Relaxed structures from a DFT study of gaseous Cu(PMe3); name: (trimethylphosphine)copper

They can include metastable forms and fragments. An ion may have rearranged or come apart. Learned potentials proposed many of the starting structures.

The neutral form of Cu(PMe3) (3 C, 1 Cu, 9 H and 1 P atoms, doublet), relaxed in ωB97X-D3(BJ):
14
pbc="F F F"
Cu -0.816 -2.677 0.708
C -1.4 0.744 0.469
P -0.171 -0.562 0.149
C 1.311 0.061 1.006
C 0.242 -0.305 -1.607
H -1.652 0.752 1.539
H -1.024 1.737 0.176
H -2.32 0.524 -0.093
H 2.16 -0.606 0.795
H 1.564 1.084 0.689
H 1.134 0.05 2.092
H 0.544 0.735 -1.806
H -0.632 -0.554 -2.227
H 1.062 -0.982 -1.89

The cation of Cu(PMe3) (3 C, 1 Cu, 9 H and 1 P atoms, charge +1, singlet), relaxed in ωB97X-D3(BJ):
14
pbc="F F F"
Cu -0.737 -2.547 0.712
C -1.409 0.734 0.533
P -0.143 -0.495 0.138
C 1.364 0.054 0.972
C 0.178 -0.331 -1.633
H -1.608 0.736 1.614
H -1.064 1.733 0.228
H -2.342 0.498 0.002
H 2.199 -0.615 0.722
H 1.614 1.077 0.652
H 1.217 0.044 2.062
H 0.468 0.705 -1.864
H -0.726 -0.587 -2.205
H 0.99 -1.007 -1.933

The anion of Cu(PMe3) (3 C, 1 Cu, 9 H and 1 P atoms, charge -1, singlet), relaxed in ωB97X-D3(BJ):
14
pbc="F F F"
Cu -2.043 2.786 0.917
C 1.306 0.218 0.986
P 0.684 -0.933 -0.305
C 0.244 0.288 -1.608
C -0.992 -1.266 0.372
H 1.479 -0.336 1.922
H 2.266 0.651 0.664
H 0.587 1.033 1.176
H -0.298 -0.22 -2.421
H -0.388 1.096 -1.202
H 1.163 0.724 -2.03
H -1.581 -1.835 -0.365
H -1.521 -0.329 0.612
H -0.907 -1.877 1.284
